Relaxed structures from a DFT study of the Si vacancy at the C core of the basal 30° Shockley partial in SiC (P63mc)

They can include metastable forms and reference structures, such as a clean host or a free molecule. Learned potentials proposed many of the starting structures, and made any amorphous part.

The defect in the dipole's cell (C448Si447, charge -3, net moment 1 μB), relaxed in r2SCAN:
895
Lattice="19.1785 -20.1684 -0.681 18.2296 20.1684 0.7312 0 0 12.3107" pbc="T T T"
C 15.373 -0.331 0.047
C 19.048 -2.835 0.149
Si 20.812 -2.201 0.128
Si 11.779 0.256 0.127
C 17.271 -17.958 0.193
Si 20.843 -17.34 0.199
C 20.894 -5.356 0.24
Si 19.099 -4.73 0.223
C 13.718 -2.856 0.241
C 24.429 -2.804 0.184
Si 15.465 -2.217 0.17
Si 26.206 -2.14 0.196
C 15.554 -15.433 0.288
C 20.892 -15.446 0.255
Si 19.119 -14.815 0.264
C 19.145 -12.916 0.296
C 24.502 -12.931 0.325
Si 15.587 -12.287 0.326
Si 20.929 -12.297 0.298
C 15.591 -10.401 0.321
C 20.933 -10.402 0.305
Si 17.367 -9.772 0.301
Si 22.715 -9.772 0.327
C 12.028 -7.881 0.349
C 17.357 -7.878 0.28
C 22.705 -7.867 0.319
Si 15.574 -7.254 0.293
Si 20.916 -7.249 0.283
C 15.552 -5.371 0.261
Si 13.764 -4.742 0.295
Si 24.471 -4.701 0.278
C 13.807 -12.901 0.365
C 10.256 -10.383 0.421
C 26.289 -10.412 0.392
Si 12.034 -9.762 0.371
Si 10.25 -7.255 0.404
Si 26.283 -7.22 0.395
C 10.245 -5.385 0.409
C 26.278 -5.305 0.36
Si 28.071 -9.78 0.458
C 28.065 -7.863 0.48
Si 8.476 -4.738 0.482
Si 29.892 -4.703 0.544
C 8.473 -2.865 0.53
Si 10.235 -2.233 0.481
C 31.669 -5.355 0.597
C 29.936 -2.805 0.603
Si 5.018 -2.207 0.638
C 3.227 -2.839 0.659
Si 31.751 -2.192 0.689
C 10.261 -0.461 0.655
C 5.126 -0.319 0.729
C 31.877 -0.299 0.837
Si 3.356 0.309 0.764
Si 8.687 0.28 0.784
Si 35.421 0.323 0.839
Si 30.143 0.347 0.91
C 3.433 2.199 0.881
C 30.201 2.243 1.026
Si 7.05 2.794 0.971
Si 33.742 2.846 0.963
C 7.086 4.691 1.018
Si 5.305 5.331 0.978
C 8.83 2.158 1.061
Si 28.482 2.974 1.142
Si 10.699 5.284 1.147
Si 32.021 5.375 1.071
C 10.691 7.205 1.14
Si 7.113 7.846 1.052
C 28.49 4.829 1.163
Si 26.712 5.424 1.24
C 26.709 7.301 1.229
Si 12.471 7.845 1.215
Si 28.489 7.912 1.17
C 12.464 9.749 1.221
Si 24.929 10.415 1.218
C 24.931 12.297 1.205
Si 12.47 12.918 1.25
C 24.997 2.252 1.315
C 12.503 4.68 1.269
C 23.182 4.754 1.321
Si 16.074 5.345 1.329
Si 21.404 5.373 1.341
C 16.052 7.244 1.287
C 21.385 7.266 1.308
Si 17.827 7.874 1.305
Si 23.156 7.903 1.282
C 17.817 9.764 1.292
C 23.151 9.782 1.26
Si 14.246 10.385 1.264
Si 19.596 10.4 1.289
C 14.25 12.287 1.282
C 19.601 12.292 1.294
Si 17.826 12.915 1.306
Si 23.162 12.925 1.256
C 17.849 14.803 1.336
C 23.178 14.806 1.284
Si 16.079 15.437 1.337
Si 21.415 15.44 1.329
Si 25.072 0.352 1.436
C 14.356 2.187 1.424
C 19.707 2.215 1.424
Si 12.528 2.772 1.359
Si 17.916 2.834 1.423
Si 23.223 2.866 1.37
C 17.866 4.725 1.357
C 16.128 17.331 1.399
Si 17.921 17.965 1.415
C 23.341 -0.299 1.524
Si 19.8 0.319 1.525
C 17.999 19.857 1.498
C 18.054 -0.322 1.557
Si 14.493 0.287 1.594
C 19.935 -17.962 1.724
Si 18.171 -17.332 1.741
C 16.387 -2.845 1.713
C 21.727 -2.825 1.691
Si 18.14 -2.21 1.673
Si 23.497 -2.184 1.687
C 12.779 -0.366 1.678
C 18.219 -15.441 1.797
Si 16.45 -14.809 1.827
Si 21.795 -14.822 1.806
C 21.82 -12.919 1.837
Si 18.255 -12.294 1.839
C 18.26 -10.403 1.84
Si 20.039 -9.773 1.841
C 14.698 -7.887 1.842
C 20.029 -7.875 1.824
Si 18.243 -7.254 1.813
C 18.221 -5.366 1.774
C 23.579 -5.34 1.819
Si 16.432 -4.737 1.782
Si 21.778 -4.721 1.773
C 27.203 -2.725 1.816
Si 12.844 -2.24 1.799
C 16.474 -12.913 1.858
Si 12.926 -12.272 1.914
Si 23.609 -12.304 1.861
C 12.927 -10.394 1.902
C 23.611 -10.403 1.875
Si 14.704 -9.772 1.865
Si 25.395 -9.771 1.921
C 9.361 -7.891 1.949
C 25.387 -7.856 1.924
Si 12.918 -7.269 1.877
Si 23.596 -7.238 1.863
C 12.909 -5.399 1.857
Si 11.131 -4.78 1.945
Si 27.188 -4.659 1.905
Si 9.365 -9.764 1.967
Si 7.59 -7.261 2.007
Si 28.963 -7.231 2.037
C 7.594 -5.393 2.025
C 11.118 -2.922 1.976
C 28.972 -5.323 2.052
Si 5.836 -4.741 2.096
Si 7.642 -2.236 2.113
Si 29.05 -2.16 2.144
Si 32.578 -4.725 2.16
C 5.86 -2.857 2.162
C 32.628 -2.828 2.227
Si 2.354 -2.207 2.21
Si 34.429 -2.2 2.265
C 7.72 -0.353 2.265
C 2.437 -0.315 2.288
Si 0.678 0.317 2.313
Si 5.99 0.292 2.314
Si 27.634 0.551 2.347
C 34.517 -0.307 2.365
Si 32.761 0.332 2.402
Si 4.343 2.817 2.445
C 29.271 -0.294 2.454
C 6.112 2.181 2.47
C 32.845 2.219 2.497
C 4.393 4.712 2.499
Si 31.095 2.862 2.567
C 31.126 4.752 2.616
Si 8.003 5.296 2.581
C 8.009 7.213 2.6
C 27.618 2.369 2.706
Si 9.78 2.716 2.655
C 9.795 4.642 2.656
Si 29.373 5.42 2.694
C 29.378 7.299 2.702
Si 9.793 7.834 2.669
C 9.787 9.746 2.689
Si 25.852 2.919 2.825
C 25.827 4.793 2.797
Si 13.393 5.32 2.808
Si 24.055 5.399 2.844
C 13.375 7.227 2.769
C 24.044 7.284 2.819
Si 15.152 7.861 2.815
Si 20.494 7.886 2.845
Si 25.819 7.91 2.774
C 15.143 9.756 2.809
C 20.486 9.771 2.826
C 25.815 9.783 2.751
Si 11.568 10.385 2.751
Si 16.924 10.392 2.829
Si 22.263 10.408 2.803
C 11.567 12.295 2.774
C 16.929 12.288 2.84
C 22.268 12.294 2.799
Si 15.15 12.913 2.83
Si 20.496 12.919 2.832
C 11.612 2.126 2.889
C 22.356 2.229 2.929
Si 15.243 2.819 2.948
Si 20.576 2.847 2.95
C 15.194 4.713 2.871
C 20.527 4.736 2.892
Si 18.744 5.359 2.89
C 18.722 7.254 2.85
C 15.174 14.804 2.861
C 20.515 14.802 2.861
Si 18.749 15.437 2.883
C 18.794 17.329 2.941
C 26.051 -0.249 2.99
Si 22.443 0.334 3.043
C 17.048 2.207 2.974
C 15.446 -0.335 3.126
C 20.697 -0.312 3.087
Si 17.166 0.31 3.086
C 19.046 -2.835 3.231
Si 15.498 -2.221 3.249
Si 20.809 -2.201 3.208
Si 11.774 0.217 3.188
C 17.272 -17.958 3.27
Si 20.84 -17.339 3.279
C 20.89 -15.446 3.334
Si 19.118 -14.815 3.343
C 15.568 -5.38 3.339
C 20.893 -5.357 3.319
Si 19.099 -4.73 3.303
C 13.764 -2.878 3.321
C 24.445 -2.791 3.261
Si 26.233 -2.12 3.28
C 15.555 -15.434 3.365
C 13.808 -12.902 3.444
C 19.144 -12.916 3.375
C 24.502 -12.935 3.402
Si 15.589 -12.29 3.405
Si 20.929 -12.298 3.377
C 15.593 -10.405 3.4
C 20.933 -10.403 3.384
Si 12.037 -9.772 3.449
Si 17.37 -9.775 3.38
Si 22.715 -9.773 3.408
C 12.033 -7.896 3.427
C 17.363 -7.882 3.359
C 22.704 -7.869 3.398
Si 15.582 -7.262 3.371
Si 20.916 -7.249 3.362
C 26.28 -5.305 3.436
Si 13.785 -4.76 3.374
Si 24.476 -4.695 3.356
C 10.255 -10.386 3.501
C 26.289 -10.415 3.471
Si 28.07 -9.781 3.537
Si 10.25 -7.288 3.481
Si 26.284 -7.22 3.472
C 10.245 -5.434 3.485
C 28.065 -7.864 3.558
Si 8.477 -4.79 3.564
Si 29.891 -4.704 3.627
C 8.478 -2.925 3.612
Si 10.247 -2.338 3.558
C 31.669 -5.355 3.676
C 3.208 -2.848 3.735
C 29.932 -2.807 3.693
Si 4.99 -2.222 3.718
Si 31.747 -2.187 3.774
C 5.063 -0.331 3.823
C 31.858 -0.296 3.934
Si 8.593 0.231 3.868
Si 3.325 0.308 3.852
Si 35.425 0.323 3.914
Si 30.103 0.354 4.005
C 3.427 2.198 3.962
Si 7.042 2.778 4.05
Si 33.743 2.845 4.039
C 10.243 -0.53 4.08
C 8.817 2.114 4.122
C 30.204 2.241 4.11
C 7.086 4.679 4.095
Si 5.305 5.326 4.056
Si 32.022 5.374 4.149
Si 7.114 7.842 4.133
Si 28.476 2.93 4.23
C 28.486 4.805 4.245
Si 10.695 5.269 4.226
C 10.69 7.195 4.22
Si 28.488 7.911 4.249
C 12.504 4.677 4.337
Si 26.714 5.417 4.318
C 26.709 7.297 4.307
Si 12.47 7.841 4.293
C 12.463 9.746 4.299
C 23.149 9.778 4.338
Si 14.246 10.384 4.341
Si 24.927 10.406 4.297
C 24.928 12.283 4.286
Si 12.469 12.918 4.328
Si 23.158 12.913 4.335
C 24.997 2.261 4.39
Si 12.534 2.773 4.417
Si 23.224 2.866 4.446
C 17.866 4.725 4.437
C 23.181 4.755 4.399
Si 16.075 5.345 4.408
Si 21.404 5.373 4.419
C 16.052 7.244 4.365
C 21.384 7.265 4.386
Si 17.827 7.874 4.383
Si 23.154 7.9 4.359
C 17.817 9.763 4.37
Si 19.596 10.4 4.367
C 14.25 12.286 4.36
C 19.602 12.291 4.372
Si 17.827 12.914 4.383
C 17.849 14.802 4.413
C 23.167 14.788 4.361
Si 16.079 15.437 4.414
Si 21.407 15.432 4.406
Si 25.11 0.369 4.497
C 14.366 2.189 4.489
C 19.708 2.215 4.506
Si 17.918 2.834 4.504
C 16.128 17.331 4.475
Si 17.921 17.964 4.491
C 23.36 -0.29 4.586
Si 14.541 0.291 4.634
Si 19.801 0.319 4.614
C 18.004 19.857 4.571
C 12.861 -0.369 4.684
C 18.055 -0.32 4.654
C 19.935 -17.963 4.804
Si 18.171 -17.332 4.82
C 16.39 -2.843 4.804
C 21.73 -2.822 4.767
Si 18.143 -2.209 4.76
Si 23.502 -2.176 4.76
C 18.219 -15.441 4.876
Si 16.45 -14.809 4.906
Si 21.798 -14.826 4.884
C 16.474 -12.913 4.938
C 21.822 -12.923 4.915
Si 18.255 -12.295 4.919
Si 23.612 -12.312 4.941
C 18.26 -10.404 4.92
Si 14.707 -9.776 4.944
Si 20.039 -9.774 4.92
C 14.705 -7.894 4.92
C 20.029 -7.876 4.903
Si 18.244 -7.254 4.893
Si 23.596 -7.238 4.94
C 12.928 -5.421 4.934
C 18.222 -5.366 4.855
C 23.58 -5.34 4.894
Si 16.434 -4.736 4.865
Si 21.78 -4.72 4.85
C 27.195 -2.735 4.897
Si 12.868 -2.258 4.853
Si 12.926 -12.272 4.993
C 12.928 -10.395 4.983
C 23.612 -10.408 4.954
Si 25.395 -9.773 4.999
C 9.362 -7.893 5.036
C 25.387 -7.856 5.001
Si 12.927 -7.282 4.954
Si 11.148 -4.834 5.006
Si 27.186 -4.663 4.983
C 11.169 -3.017 5.003
Si 9.365 -9.766 5.051
Si 7.586 -7.272 5.089
Si 28.963 -7.233 5.115
C 7.584 -5.411 5.104
C 28.97 -5.327 5.131
Si 5.825 -4.758 5.17
Si 32.581 -4.727 5.237
C 5.832 -2.884 5.226
Si 7.603 -2.274 5.168
Si 29.021 -2.149 5.223
C 32.634 -2.832 5.303
Si 2.344 -2.21 5.29
Si 34.433 -2.201 5.342
C 7.638 -0.4 5.333
C 2.421 -0.318 5.377
C 34.527 -0.308 5.44
Si 0.671 0.316 5.397
Si 5.955 0.273 5.401
C 29.159 -0.264 5.516
Si 32.775 0.333 5.47
Si 4.348 2.809 5.526
C 6.113 2.161 5.55
C 32.849 2.22 5.574
Si 31.099 2.865 5.642
C 4.396 4.704 5.577
C 10.299 -0.53 5.74
Si 9.788 2.658 5.735
C 9.794 4.605 5.735
C 31.128 4.754 5.693
Si 8.006 5.271 5.661
C 8.01 7.198 5.678
Si 9.791 7.827 5.747
C 27.59 2.373 5.779
Si 29.374 5.422 5.764
C 13.374 7.224 5.846
C 29.378 7.299 5.778
C 9.786 9.741 5.766
C 25.814 9.781 5.831
Si 11.566 10.382 5.828
Si 25.838 2.93 5.9
C 15.191 4.711 5.95
C 25.821 4.8 5.877
Si 13.389 5.318 5.884
Si 24.051 5.402 5.922
C 18.722 7.254 5.929
C 24.042 7.286 5.897
Si 15.151 7.86 5.892
Si 20.494 7.885 5.923
Si 25.818 7.909 5.852
C 15.142 9.755 5.886
C 20.486 9.77 5.905
Si 16.924 10.392 5.906
Si 22.263 10.406 5.883
C 11.566 12.293 5.852
C 16.93 12.288 5.918
C 22.267 12.292 5.881
Si 15.151 12.911 5.908
Si 20.495 12.916 5.911
C 15.176 14.803 5.939
C 20.512 14.798 5.941
C 25.946 -0.287 6.046
C 11.65 2.143 5.953
C 22.36 2.23 6.008
Si 15.235 2.818 6.025
Si 20.578 2.846 6.03
C 20.528 4.736 5.971
Si 18.745 5.359 5.968
Si 18.747 15.435 5.962
C 18.787 17.327 6.02
Si 11.889 0.251 6.133
Si 22.456 0.335 6.115
Si 27.589 0.554 6.143
C 17.039 2.206 6.054
C 15.397 -0.328 6.226
C 20.707 -0.312 6.167
Si 17.141 0.31 6.178
C 17.27 -17.958 6.349
C 19.05 -2.834 6.312
C 24.429 -2.804 6.34
Si 15.482 -2.215 6.336
Si 20.813 -2.201 6.288
Si 20.847 -17.344 6.359
C 20.895 -15.451 6.412
C 15.554 -15.434 6.444
Si 19.121 -14.817 6.421
C 17.359 -7.879 6.438
Si 15.577 -7.255 6.45
Si 20.916 -7.249 6.44
C 15.558 -5.372 6.42
C 20.895 -5.357 6.397
Si 19.1 -4.73 6.382
Si 24.471 -4.701 6.434
C 13.737 -2.855 6.414
Si 26.206 -2.139 6.352
C 24.509 -12.951 6.48
C 13.807 -12.901 6.524
C 19.146 -12.918 6.454
Si 15.587 -12.288 6.485
Si 20.932 -12.302 6.456
C 15.591 -10.402 6.482
C 20.934 -10.406 6.463
C 26.289 -10.419 6.548
Si 12.035 -9.765 6.529
Si 17.368 -9.772 6.459
Si 22.716 -9.774 6.485
C 12.029 -7.886 6.506
C 22.705 -7.869 6.476
C 26.278 -5.305 6.515
Si 13.772 -4.744 6.455
Si 10.232 -2.29 6.462
C 10.255 -10.386 6.582
Si 28.07 -9.782 6.613
C 28.064 -7.865 6.636
Si 10.248 -7.268 6.566
Si 26.283 -7.22 6.551
C 10.243 -5.404 6.566
Si 8.467 -4.764 6.63
C 8.469 -2.914 6.649
Si 29.893 -4.703 6.699
C 31.67 -5.356 6.752
C 3.2 -2.853 6.811
C 29.937 -2.805 6.758
Si 4.983 -2.235 6.793
Si 31.752 -2.192 6.845
Si 8.826 0.015 6.815
C 5.055 -0.352 6.906
Si 3.33 0.299 6.94
C 31.878 -0.299 6.992
Si 35.421 0.322 6.995
C 3.435 2.187 7.042
Si 30.143 0.347 7.066
Si 7.081 2.7 7.129
Si 33.742 2.845 7.119
Si 5.32 5.3 7.134
C 8.857 1.988 7.22
C 30.202 2.243 7.181
C 7.102 4.632 7.174
Si 32.021 5.374 7.228
Si 7.115 7.836 7.21
Si 28.482 2.973 7.298
C 28.49 4.829 7.319
Si 10.688 5.256 7.303
C 10.687 7.187 7.297
Si 28.489 7.91 7.328
C 12.501 4.684 7.417
Si 26.712 5.423 7.396
C 16.052 7.243 7.443
C 26.709 7.301 7.386
Si 12.467 7.837 7.37
Si 23.155 7.901 7.438
C 12.461 9.743 7.376
C 17.817 9.763 7.448
C 23.149 9.779 7.418
Si 14.245 10.383 7.419
Si 19.596 10.4 7.446
Si 24.927 10.408 7.379
C 14.25 12.285 7.437
C 24.927 12.286 7.37
Si 12.469 12.917 7.405
Si 23.158 12.918 7.418
C 23.168 14.793 7.446
C 24.998 2.253 7.471
Si 12.529 2.788 7.499
Si 23.223 2.866 7.527
C 17.864 4.725 7.515
C 23.182 4.754 7.477
Si 16.073 5.344 7.486
Si 21.404 5.373 7.498
C 21.384 7.265 7.464
Si 17.826 7.874 7.461
C 19.601 12.291 7.451
Si 17.826 12.914 7.462
C 17.849 14.802 7.493
Si 16.079 15.436 7.493
Si 21.407 15.431 7.485
Si 25.074 0.352 7.592
C 14.347 2.194 7.57
C 19.704 2.215 7.583
Si 17.913 2.834 7.582
C 16.128 17.33 7.555
Si 17.921 17.963 7.573
C 18.047 -0.321 7.73
C 23.343 -0.299 7.681
Si 14.436 0.3 7.73
Si 19.797 0.319 7.69
C 17.999 19.856 7.655
C 21.729 -2.825 7.849
Si 18.138 -2.209 7.838
Si 23.499 -2.183 7.844
C 12.659 -0.332 7.792
C 19.935 -17.965 7.881
Si 18.172 -17.333 7.897
C 18.219 -5.364 7.932
Si 16.429 -4.733 7.943
Si 21.779 -4.722 7.93
C 16.382 -2.841 7.882
Si 12.804 -2.211 7.938
C 18.22 -15.442 7.953
Si 16.451 -14.809 7.983
Si 21.81 -14.839 7.961
C 16.475 -12.912 8.016
C 21.828 -12.932 7.992
Si 18.256 -12.294 7.996
Si 23.616 -12.317 8.016
C 18.259 -10.403 7.997
C 23.613 -10.411 8.03
Si 14.699 -9.764 8.021
Si 20.038 -9.773 7.997
C 14.687 -7.873 7.998
C 20.027 -7.875 7.98
Si 18.242 -7.252 7.97
Si 12.903 -7.246 8.031
Si 23.596 -7.238 8.018
C 12.883 -5.363 8.011
C 23.58 -5.34 7.975
C 27.204 -2.725 7.972
Si 12.925 -12.269 8.072
C 12.924 -10.389 8.062
Si 9.364 -9.757 8.128
Si 25.395 -9.774 8.075
C 9.359 -7.88 8.113
C 25.387 -7.857 8.079
Si 11.099 -4.713 8.084
Si 27.189 -4.659 8.06
C 11.051 -2.801 8.082
Si 7.587 -7.251 8.167
Si 28.963 -7.232 8.192
C 7.588 -5.383 8.178
C 28.972 -5.324 8.207
Si 5.843 -4.711 8.242
Si 7.655 -1.973 8.157
Si 32.579 -4.725 8.315
C 5.866 -2.835 8.294
Si 29.05 -2.16 8.299
C 32.628 -2.829 8.383
Si 2.352 -2.211 8.372
Si 34.43 -2.201 8.421
C 2.424 -0.32 8.461
C 34.518 -0.308 8.522
Si 6.058 0.141 8.482
Si 0.674 0.315 8.477
Si 27.635 0.551 8.502
C 29.272 -0.294 8.609
Si 32.761 0.331 8.558
C 6.169 2.087 8.633
Si 4.382 2.765 8.602
C 32.845 2.219 8.652
Si 31.094 2.862 8.722
C 4.414 4.677 8.655
Si 8.008 5.267 8.732
Si 9.784 2.64 8.82
C 9.785 4.595 8.816
C 31.126 4.752 8.772
C 8.01 7.196 8.754
Si 9.79 7.828 8.821
C 9.786 9.742 8.842
C 27.619 2.369 8.861
Si 29.373 5.421 8.851
C 13.375 7.225 8.924
C 29.378 7.3 8.86
Si 25.82 7.912 8.931
C 25.815 9.785 8.91
Si 11.566 10.382 8.905
C 11.566 12.293 8.929
C 11.634 2.179 9.039
Si 25.852 2.92 8.981
C 15.189 4.711 9.027
C 20.527 4.736 9.049
C 25.827 4.793 8.953
Si 13.389 5.32 8.964
Si 18.743 5.359 9.046
Si 24.055 5.4 9
C 18.721 7.254 9.006
C 24.044 7.285 8.975
Si 15.151 7.86 8.97
Si 20.494 7.886 9.001
C 15.142 9.755 8.964
C 20.486 9.771 8.983
Si 16.923 10.392 8.984
Si 22.263 10.41 8.962
C 16.929 12.288 8.996
C 22.267 12.296 8.962
Si 15.15 12.912 8.986
Si 20.495 12.918 8.991
C 15.174 14.804 9.017
C 20.514 14.8 9.022
Si 18.749 15.436 9.042
C 26.053 -0.249 9.146
C 17.032 2.205 9.13
C 22.355 2.23 9.085
Si 15.228 2.817 9.105
Si 20.575 2.847 9.107
C 18.792 17.327 9.101
C 20.697 -0.313 9.244
Si 17.12 0.309 9.243
Si 22.443 0.334 9.2
C 15.363 -0.328 9.283
Si 11.683 0.313 9.311
C 17.271 -17.958 9.426
Si 20.847 -17.343 9.432
C 19.046 -2.835 9.389
C 24.447 -2.791 9.416
Si 15.461 -2.214 9.406
Si 20.809 -2.201 9.365
Si 26.234 -2.12 9.436
C 20.896 -15.45 9.488
C 15.555 -15.434 9.521
Si 19.121 -14.817 9.496
C 19.146 -12.918 9.53
Si 20.932 -12.302 9.53
C 20.934 -10.405 9.538
Si 17.366 -9.77 9.535
C 17.354 -7.876 9.514
Si 15.57 -7.249 9.527
Si 20.915 -7.249 9.517
C 15.547 -5.366 9.495
C 20.893 -5.357 9.475
Si 13.758 -4.73 9.53
Si 19.098 -4.729 9.459
Si 24.477 -4.695 9.511
C 13.71 -2.843 9.478
C 13.808 -12.9 9.6
C 24.51 -12.949 9.557
Si 15.587 -12.285 9.56
C 15.589 -10.397 9.556
C 26.289 -10.417 9.624
Si 12.03 -9.754 9.605
Si 22.715 -9.774 9.56
C 12.02 -7.868 9.581
C 22.704 -7.87 9.552
Si 10.241 -7.235 9.634
Si 26.284 -7.22 9.627
C 10.224 -5.353 9.633
C 26.28 -5.305 9.591
C 10.254 -10.379 9.657
Si 28.07 -9.781 9.69
C 28.065 -7.864 9.712
Si 8.451 -4.692 9.686
C 8.418 -2.793 9.707
Si 10.138 -2.159 9.673
C 9.939 -0.28 9.744
C 31.669 -5.356 9.831
Si 29.891 -4.704 9.782
C 29.932 -2.807 9.848
C 3.22 -2.846 9.895
Si 5.012 -2.22 9.869
Si 31.746 -2.188 9.93
C 5.073 -0.34 10.002
Si 3.341 0.303 10.012
C 31.857 -0.296 10.089
Si 35.424 0.322 10.072
C 3.437 2.19 10.117
Si 30.102 0.355 10.161
Si 7.088 2.719 10.205
Si 33.742 2.845 10.195
C 7.111 4.642 10.249
Si 5.321 5.302 10.209
C 8.881 1.993 10.344
C 30.204 2.241 10.265
Si 32.022 5.376 10.304
Si 7.116 7.839 10.284
C 8.897 0.421 10.376
Si 28.476 2.93 10.385
C 28.486 4.805 10.4
Si 10.694 5.272 10.373
C 10.689 7.197 10.368
Si 12.469 7.841 10.447
Si 28.489 7.916 10.405
C 24.93 12.297 10.446
C 24.997 2.262 10.545
C 12.502 4.687 10.499
Si 26.714 5.419 10.474
C 16.052 7.243 10.52
C 21.385 7.267 10.541
C 26.711 7.299 10.463
Si 17.826 7.874 10.538
Si 23.156 7.903 10.515
C 12.463 9.746 10.454
C 17.817 9.763 10.525
C 23.151 9.782 10.495
Si 14.246 10.384 10.497
Si 19.596 10.4 10.523
Si 24.928 10.416 10.455
C 14.25 12.286 10.515
C 19.601 12.292 10.529
Si 12.469 12.917 10.482
Si 17.826 12.915 10.54
Si 23.163 12.931 10.493
C 23.181 14.813 10.521
Si 12.525 2.79 10.592
Si 23.224 2.867 10.601
C 17.864 4.724 10.592
C 23.182 4.755 10.554
Si 16.072 5.344 10.564
Si 21.405 5.374 10.574
C 17.849 14.802 10.571
Si 16.08 15.437 10.571
Si 21.415 15.438 10.563
C 16.129 17.33 10.632
C 23.361 -0.29 10.74
Si 25.111 0.369 10.652
C 14.343 2.192 10.651
C 19.702 2.215 10.66
Si 17.91 2.832 10.658
Si 17.922 17.964 10.65
C 18.001 19.856 10.733
C 18.036 -0.321 10.798
Si 14.432 0.293 10.801
Si 19.789 0.318 10.763
C 21.732 -2.823 10.922
Si 18.131 -2.21 10.91
Si 23.503 -2.176 10.915
C 12.678 -0.339 10.862
C 19.936 -17.963 10.957
Si 18.172 -17.333 10.974
C 18.22 -15.441 11.03
Si 21.799 -14.824 11.037
Si 18.24 -7.252 11.047
C 18.216 -5.363 11.008
C 23.581 -5.34 11.049
Si 16.424 -4.732 11.017
Si 21.781 -4.72 11.005
C 16.373 -2.84 10.951
Si 12.796 -2.219 11.015
Si 16.45 -14.808 11.06
C 16.474 -12.912 11.091
C 21.823 -12.921 11.069
Si 12.926 -12.267 11.146
Si 18.256 -12.293 11.072
Si 23.612 -12.31 11.091
C 12.924 -10.387 11.135
C 18.259 -10.402 11.073
C 23.612 -10.406 11.106
Si 14.699 -9.764 11.098
Si 20.038 -9.773 11.073
C 14.688 -7.876 11.074
C 20.026 -7.875 11.057
Si 12.906 -7.249 11.109
Si 23.596 -7.238 11.094
C 12.887 -5.373 11.086
Si 27.186 -4.663 11.138
C 27.195 -2.735 11.053
Si 9.366 -9.751 11.202
Si 25.395 -9.772 11.152
C 9.363 -7.87 11.184
C 25.387 -7.855 11.156
Si 7.593 -7.237 11.238
Si 11.104 -4.73 11.16
C 11.061 -2.861 11.169
Si 28.963 -7.233 11.27
C 7.602 -5.359 11.251
C 28.97 -5.327 11.286
Si 5.848 -4.715 11.328
Si 7.672 -2.151 11.309
Si 32.58 -4.726 11.392
C 5.885 -2.823 11.392
Si 2.357 -2.206 11.447
Si 29.02 -2.148 11.378
C 7.855 -0.223 11.365
C 32.633 -2.832 11.458
Si 34.432 -2.201 11.497
C 2.43 -0.316 11.535
Si 6.045 0.318 11.504
C 34.525 -0.308 11.596
Si 0.676 0.317 11.554
Si 32.774 0.333 11.626
C 29.159 -0.264 11.671
C 6.117 2.192 11.706
C 32.848 2.22 11.729
Si 4.349 2.817 11.675
C 4.396 4.71 11.732
Si 31.098 2.865 11.797
C 31.128 4.754 11.848
Si 8.008 5.288 11.811
C 8.009 7.208 11.83
C 27.589 2.373 11.934
Si 9.809 2.723 11.913
C 9.799 4.645 11.887
Si 29.375 5.423 11.919
C 29.379 7.301 11.932
Si 9.793 7.833 11.898
C 9.787 9.745 11.92
C 25.821 4.8 12.032
Si 13.389 5.32 12.045
C 13.374 7.226 12.003
Si 15.151 7.861 12.048
Si 25.82 7.913 12.007
C 15.142 9.755 12.042
C 25.817 9.789 11.985
Si 11.567 10.384 11.983
Si 22.264 10.412 12.037
C 11.567 12.294 12.007
C 22.269 12.299 12.035
C 11.636 2.156 12.13
Si 25.838 2.93 12.055
C 15.189 4.71 12.105
C 20.528 4.736 12.125
Si 18.745 5.359 12.122
Si 24.052 5.404 12.077
C 18.722 7.255 12.083
C 24.044 7.288 12.052
Si 20.495 7.887 12.078
C 20.487 9.772 12.06
Si 16.924 10.392 12.062
C 16.929 12.288 12.073
Si 15.15 12.912 12.063
Si 20.496 12.92 12.067
C 15.175 14.803 12.094
C 20.517 14.803 12.098
Si 18.751 15.437 12.118
C 25.946 -0.287 12.201
C 17.034 2.205 12.208
C 22.359 2.23 12.161
Si 15.229 2.815 12.185
Si 20.577 2.846 12.182
C 18.795 17.329 12.178
C 20.705 -0.313 12.314
Si 17.125 0.308 12.318
Si 22.454 0.335 12.266
Si 27.588 0.554 12.298
